Relaxed crystal structures

Sr7Sn23Sb2O32 (P1), no spin, relaxed in HSE06:
{"group": "P1", "cell": {"a": 9.762, "b": 7.512, "c": 23.7, "alpha": 90.49, "beta": 127.15, "gamma": 112.43}, "sites": [["Sb", "1a", 0.3696, 0.1608, 0.9034], ["Sb", "1a", 0.3559, 0.8123, 0.4049], ["Sr", "1a", 0.3117, 0.6636, 0.1513], ["Sr", "1a", 0.3628, 0.6896, 0.6473], ["Sr", "1a", 0.343, 0.6652, 0.9022], ["Sr", "1a", 0.6185, 0.2992, 0.3458], ["Sr", "1a", 0.6627, 0.3014, 0.6034], ["Sr", "1a", 0.679, 0.3424, 0.8561], ["Sr", "1a", 0.6369, 0.3258, 0.1073], ["Sn", "1a", 0.3115, 0.1454, 0.1465], ["Sn", "1a", 0.3857, 0.2657, 0.4147], ["Sn", "1a", 0.3729, 0.1875, 0.6544], ["Sn", "1a", 0.7958, 0.1716, 0.2707], ["Sn", "1a", 0.8722, 0.1833, 0.5311], ["Sn", "1a", 0.8553, 0.1938, 0.7758], ["Sn", "1a", 0.857, 0.1915, 0.0299], ["Sn", "1a", 0.7645, 0.6464, 0.2628], ["Sn", "1a", 0.8356, 0.6383, 0.5203], ["Sn", "1a", 0.8254, 0.6659, 0.7647], ["Sn", "1a", 0.8004, 0.6523, 0.0143], ["Sn", "1a", 0.1167, 0.3388, 0.2286], ["Sn", "1a", 0.1441, 0.3497, 0.4733], ["Sn", "1a", 0.1721, 0.3477, 0.7301], ["Sn", "1a", 0.1532, 0.3461, 0.9779], ["Sn", "1a", 0.6076, 0.7961, 0.3535], ["Sn", "1a", 0.6403, 0.7917, 0.5876], ["Sn", "1a", 0.6495, 0.8133, 0.8487], ["Sn", "1a", 0.6315, 0.7978, 0.0991], ["Sn", "1a", 0.1391, 0.8257, 0.2327], ["Sn", "1a", 0.1759, 0.8399, 0.4806], ["Sn", "1a", 0.1991, 0.8473, 0.732], ["Sn", "1a", 0.1791, 0.841, 0.9837], ["O", "1a", 0.6186, 0.3169, 0.2291], ["O", "1a", 0.6848, 0.3176, 0.4756], ["O", "1a", 0.6896, 0.3432, 0.7204], ["O", "1a", 0.6608, 0.3232, 0.9667], ["O", "1a", 0.2911, 0.6563, 0.2781], ["O", "1a", 0.331, 0.6687, 0.5116], ["O", "1a", 0.3405, 0.6674, 0.7569], ["O", "1a", 0.3215, 0.6653, 0.0074], ["O", "1a", 0.3671, 0.9863, 0.0963], ["O", "1a", 0.3452, 0.0196, 0.3435], ["O", "1a", 0.3807, 0.9894, 0.5967], ["O", "1a", 0.3766, 0.966, 0.8511], ["O", "1a", 0.023, 0.4084, 0.0122], ["O", "1a", 0.9109, 0.3456, 0.2287], ["O", "1a", 0.062, 0.4306, 0.5278], ["O", "1a", 0.0694, 0.4094, 0.7786], ["O", "1a", 0.5634, 0.5886, 0.1449], ["O", "1a", 0.6292, 0.5825, 0.4061], ["O", "1a", 0.6109, 0.6366, 0.6556], ["O", "1a", 0.5925, 0.6205, 0.9024], ["O", "1a", 0.3331, -0.0303, 0.2147], ["O", "1a", 0.3847, 0.0416, 0.4724], ["O", "1a", 0.423, 0.0438, 0.7348], ["O", "1a", 0.3982, 0.028, 0.9775], ["O", "1a", 0.9845, 0.3979, 0.1256], ["O", "1a", 0.9195, 0.3477, 0.3725], ["O", "1a", 0.9615, 0.3548, 0.6287], ["O", "1a", 0.9673, 0.3733, 0.8742], ["O", "1a", 0.5515, 0.6073, 0.2685], ["O", "1a", 0.635, 0.5579, 0.5386], ["O", "1a", 0.6481, 0.6051, 0.791], ["O", "1a", 0.6006, 0.5832, 0.0286]]}

Sr7Sn23Sb2O32 (P1), no spin, relaxed in HSE06:
{"group": "P1", "cell": {"a": 9.758, "b": 9.743, "c": 23.77, "alpha": 52.39, "beta": 127.41, "gamma": 92.43}, "sites": [["Sb", "1a", 0.2122, 0.1522, 0.0773], ["Sb", "1a", 0.5798, 0.793, 0.5185], ["Sr", "1a", 0.6753, 0.6502, 0.3273], ["Sr", "1a", 0.6467, 0.6916, 0.8035], ["Sr", "1a", 0.6508, 0.6837, 0.0518], ["Sr", "1a", 0.347, 0.3315, 0.1975], ["Sr", "1a", 0.3522, 0.3159, 0.4498], ["Sr", "1a", 0.3019, 0.3249, 0.6814], ["Sr", "1a", 0.3621, 0.3193, 0.9459], ["Sn", "1a", 0.1488, 0.2256, 0.2943], ["Sn", "1a", 0.1698, 0.1649, 0.5623], ["Sn", "1a", 0.1791, 0.1831, 0.8131], ["Sn", "1a", 0.6621, 0.1859, 0.1817], ["Sn", "1a", 0.6734, 0.1952, 0.4315], ["Sn", "1a", 0.6326, 0.1861, 0.6794], ["Sn", "1a", 0.6649, 0.1953, 0.9277], ["Sn", "1a", 0.1344, 0.6585, 0.4318], ["Sn", "1a", 0.1634, 0.6487, 0.692], ["Sn", "1a", 0.143, 0.6539, 0.9343], ["Sn", "1a", 0.1616, 0.6618, 0.1909], ["Sn", "1a", 0.8004, 0.349, 0.5572], ["Sn", "1a", 0.7969, 0.3521, 0.7957], ["Sn", "1a", 0.8172, 0.3469, 0.0565], ["Sn", "1a", 0.8052, 0.3503, 0.3001], ["Sn", "1a", 0.8296, 0.8098, 0.449], ["Sn", "1a", 0.8419, 0.7999, 0.6935], ["Sn", "1a", 0.8461, 0.8033, 0.9494], ["Sn", "1a", 0.8354, 0.8032, 0.1959], ["Sn", "1a", 0.3366, 0.8448, 0.3168], ["Sn", "1a", 0.3328, 0.836, 0.5606], ["Sn", "1a", 0.3421, 0.8361, 0.8151], ["Sn", "1a", 0.3481, 0.8355, 0.0642], ["O", "1a", 0.3349, 0.3211, 0.0515], ["O", "1a", 0.3412, 0.3423, 0.3056], ["O", "1a", 0.3138, 0.3342, 0.5537], ["O", "1a", 0.3518, 0.3273, 0.8109], ["O", "1a", 0.6522, 0.6727, 0.4347], ["O", "1a", 0.6543, 0.6729, 0.6669], ["O", "1a", 0.6695, 0.665, 0.932], ["O", "1a", 0.6653, 0.6648, 0.1692], ["O", "1a", 0.41, 0.9554, 0.1221], ["O", "1a", 0.3638, 0.0193, 0.3419], ["O", "1a", 0.3845, 0.9844, 0.6007], ["O", "1a", 0.3891, 0.983, 0.8555], ["O", "1a", 0.6078, 0.4289, 0.2972], ["O", "1a", 0.5931, 0.3588, 0.5563], ["O", "1a", 0.6388, 0.424, 0.8136], ["O", "1a", 0.6242, 0.4066, 0.0607], ["O", "1a", 0.9526, 0.6162, 0.3397], ["O", "1a", 0.027, 0.5947, 0.6057], ["O", "1a", 0.9474, 0.6326, 0.8368], ["O", "1a", 0.976, 0.6235, 0.0974], ["O", "1a", 0.378, 0.024, 0.2174], ["O", "1a", 0.3547, 0.0281, 0.4563], ["O", "1a", 0.3658, 0.0115, 0.7153], ["O", "1a", 0.3699, 0.0314, 0.9659], ["O", "1a", 0.6023, 0.3943, 0.4305], ["O", "1a", 0.5691, 0.3557, 0.6936], ["O", "1a", 0.6093, 0.371, 0.9409], ["O", "1a", 0.5859, 0.3711, 0.1847], ["O", "1a", -0.014, 0.6124, 0.4716], ["O", "1a", 0.0656, 0.5721, 0.7588], ["O", "1a", 0.0435, 0.5759, 0.9998], ["O", "1a", 0.0505, 0.5879, 0.2502]]}

Sr7Sn23Sb2O32 (P1), relaxed in HSE06:
{"group": "P1", "cell": {"a": 9.758, "b": 9.744, "c": 23.77, "alpha": 52.39, "beta": 127.41, "gamma": 92.44}, "sites": [["Sb", "1a", 0.2122, 0.1522, 0.0773], ["Sb", "1a", 0.5799, 0.793, 0.5186], ["Sr", "1a", 0.6753, 0.6502, 0.3273], ["Sr", "1a", 0.6467, 0.6916, 0.8035], ["Sr", "1a", 0.6507, 0.6837, 0.0518], ["Sr", "1a", 0.3471, 0.3315, 0.1975], ["Sr", "1a", 0.3524, 0.3158, 0.4499], ["Sr", "1a", 0.302, 0.3249, 0.6814], ["Sr", "1a", 0.3622, 0.3193, 0.9459], ["Sn", "1a", 0.1489, 0.2255, 0.2944], ["Sn", "1a", 0.1698, 0.1649, 0.5623], ["Sn", "1a", 0.1791, 0.1831, 0.8131], ["Sn", "1a", 0.6621, 0.1859, 0.1817], ["Sn", "1a", 0.6735, 0.1951, 0.4315], ["Sn", "1a", 0.6326, 0.1861, 0.6793], ["Sn", "1a", 0.6649, 0.1954, 0.9276], ["Sn", "1a", 0.1344, 0.6585, 0.4318], ["Sn", "1a", 0.1633, 0.6487, 0.692], ["Sn", "1a", 0.1429, 0.6539, 0.9342], ["Sn", "1a", 0.1617, 0.6617, 0.1909], ["Sn", "1a", 0.8005, 0.349, 0.5573], ["Sn", "1a", 0.7969, 0.3521, 0.7957], ["Sn", "1a", 0.8172, 0.347, 0.0565], ["Sn", "1a", 0.8052, 0.3504, 0.3001], ["Sn", "1a", 0.8297, 0.8098, 0.449], ["Sn", "1a", 0.8419, 0.7999, 0.6935], ["Sn", "1a", 0.8461, 0.8033, 0.9494], ["Sn", "1a", 0.8354, 0.8032, 0.1959], ["Sn", "1a", 0.3367, 0.8448, 0.3168], ["Sn", "1a", 0.3328, 0.8359, 0.5606], ["Sn", "1a", 0.3421, 0.8363, 0.8151], ["Sn", "1a", 0.3482, 0.8356, 0.0642], ["O", "1a", 0.3348, 0.3211, 0.0515], ["O", "1a", 0.3412, 0.3423, 0.3056], ["O", "1a", 0.3138, 0.3342, 0.5537], ["O", "1a", 0.3517, 0.3274, 0.8109], ["O", "1a", 0.6523, 0.6726, 0.4347], ["O", "1a", 0.6543, 0.6729, 0.6669], ["O", "1a", 0.6695, 0.6651, 0.932], ["O", "1a", 0.6653, 0.6649, 0.1692], ["O", "1a", 0.41, 0.9554, 0.1221], ["O", "1a", 0.364, 0.0193, 0.3419], ["O", "1a", 0.3845, 0.9842, 0.6007], ["O", "1a", 0.3891, 0.9831, 0.8555], ["O", "1a", 0.6078, 0.4289, 0.2971], ["O", "1a", 0.5932, 0.3588, 0.5563], ["O", "1a", 0.6387, 0.4241, 0.8135], ["O", "1a", 0.6242, 0.4065, 0.0607], ["O", "1a", 0.9524, 0.6164, 0.3396], ["O", "1a", 0.0269, 0.5947, 0.6057], ["O", "1a", 0.9473, 0.6326, 0.8368], ["O", "1a", 0.9759, 0.6235, 0.0974], ["O", "1a", 0.378, 0.0241, 0.2174], ["O", "1a", 0.3547, 0.028, 0.4563], ["O", "1a", 0.3658, 0.0116, 0.7153], ["O", "1a", 0.3699, 0.0315, 0.9659], ["O", "1a", 0.6024, 0.3942, 0.4305], ["O", "1a", 0.569, 0.3557, 0.6935], ["O", "1a", 0.6093, 0.3711, 0.9408], ["O", "1a", 0.5859, 0.3711, 0.1846], ["O", "1a", 0.9863, 0.6122, 0.4717], ["O", "1a", 0.0657, 0.5721, 0.7588], ["O", "1a", 0.0436, 0.5759, 0.9998], ["O", "1a", 0.0506, 0.5879, 0.2503]]}

Sr7Sn23Sb2O32 (P1), relaxed in HSEsol:
{"group": "P1", "cell": {"a": 9.574, "b": 9.545, "c": 23.54, "alpha": 51.93, "beta": 127.8, "gamma": 93.03}, "sites": [["Sb", "1a", 0.2004, 0.1582, 0.0735], ["Sb", "1a", 0.5857, 0.7872, 0.5218], ["Sr", "1a", 0.6764, 0.6521, 0.326], ["Sr", "1a", 0.6572, 0.6849, 0.8099], ["Sr", "1a", 0.6521, 0.6825, 0.0539], ["Sr", "1a", 0.3403, 0.3365, 0.1952], ["Sr", "1a", 0.3444, 0.3199, 0.4461], ["Sr", "1a", 0.3077, 0.3265, 0.6824], ["Sr", "1a", 0.3538, 0.3274, 0.9443], ["Sn", "1a", 0.1414, 0.2239, 0.2928], ["Sn", "1a", 0.1697, 0.1673, 0.5624], ["Sn", "1a", 0.1708, 0.1909, 0.8089], ["Sn", "1a", 0.6622, 0.1796, 0.1842], ["Sn", "1a", 0.682, 0.183, 0.4366], ["Sn", "1a", 0.6443, 0.181, 0.6825], ["Sn", "1a", 0.6672, 0.1892, 0.93], ["Sn", "1a", 0.1441, 0.6639, 0.4329], ["Sn", "1a", 0.1653, 0.658, 0.6888], ["Sn", "1a", 0.1429, 0.6633, 0.9316], ["Sn", "1a", 0.1704, 0.6608, 0.1926], ["Sn", "1a", 0.8085, 0.344, 0.5593], ["Sn", "1a", 0.8128, 0.3455, 0.8017], ["Sn", "1a", 0.8208, 0.3398, 0.0596], ["Sn", "1a", 0.8077, 0.3471, 0.3019], ["Sn", "1a", 0.8245, 0.8207, 0.4434], ["Sn", "1a", 0.84, 0.8095, 0.6896], ["Sn", "1a", 0.8411, 0.8113, 0.9465], ["Sn", "1a", 0.8335, 0.8128, 0.1929], ["Sn", "1a", 0.3334, 0.8387, 0.3168], ["Sn", "1a", 0.3329, 0.8279, 0.5649], ["Sn", "1a", 0.3373, 0.8345, 0.815], ["Sn", "1a", 0.3404, 0.8392, 0.0612], ["O", "1a", 0.3319, 0.3248, 0.0524], ["O", "1a", 0.3457, 0.3337, 0.312], ["O", "1a", 0.321, 0.3344, 0.5581], ["O", "1a", 0.3505, 0.3306, 0.8071], ["O", "1a", 0.6539, 0.6726, 0.4336], ["O", "1a", 0.6577, 0.6715, 0.6673], ["O", "1a", 0.669, 0.6641, 0.9358], ["O", "1a", 0.6635, 0.6687, 0.1707], ["O", "1a", 0.4036, 0.9642, 0.1173], ["O", "1a", 0.3615, 0.0152, 0.3421], ["O", "1a", 0.388, 0.9863, 0.6008], ["O", "1a", 0.3851, 0.9864, 0.8536], ["O", "1a", 0.6005, 0.4268, 0.295], ["O", "1a", 0.5939, 0.3602, 0.555], ["O", "1a", 0.6445, 0.4193, 0.8153], ["O", "1a", 0.6181, 0.4011, 0.0593], ["O", "1a", 0.9707, 0.6111, 0.3431], ["O", "1a", 0.0198, 0.6038, 0.6016], ["O", "1a", 0.9596, 0.6261, 0.8379], ["O", "1a", 0.9954, 0.6124, 0.1013], ["O", "1a", 0.3746, 0.0221, 0.217], ["O", "1a", 0.3472, 0.0193, 0.4564], ["O", "1a", 0.3722, 0.0057, 0.7184], ["O", "1a", 0.3716, 0.0323, 0.9649], ["O", "1a", 0.6053, 0.3929, 0.4306], ["O", "1a", 0.5827, 0.3524, 0.6969], ["O", "1a", 0.6073, 0.3778, 0.9374], ["O", "1a", 0.5841, 0.3808, 0.1803], ["O", "1a", 0.9873, 0.6176, 0.4696], ["O", "1a", 0.0613, 0.5773, 0.7534], ["O", "1a", 0.026, 0.5841, 0.99], ["O", "1a", 0.0356, 0.5955, 0.2407]]}
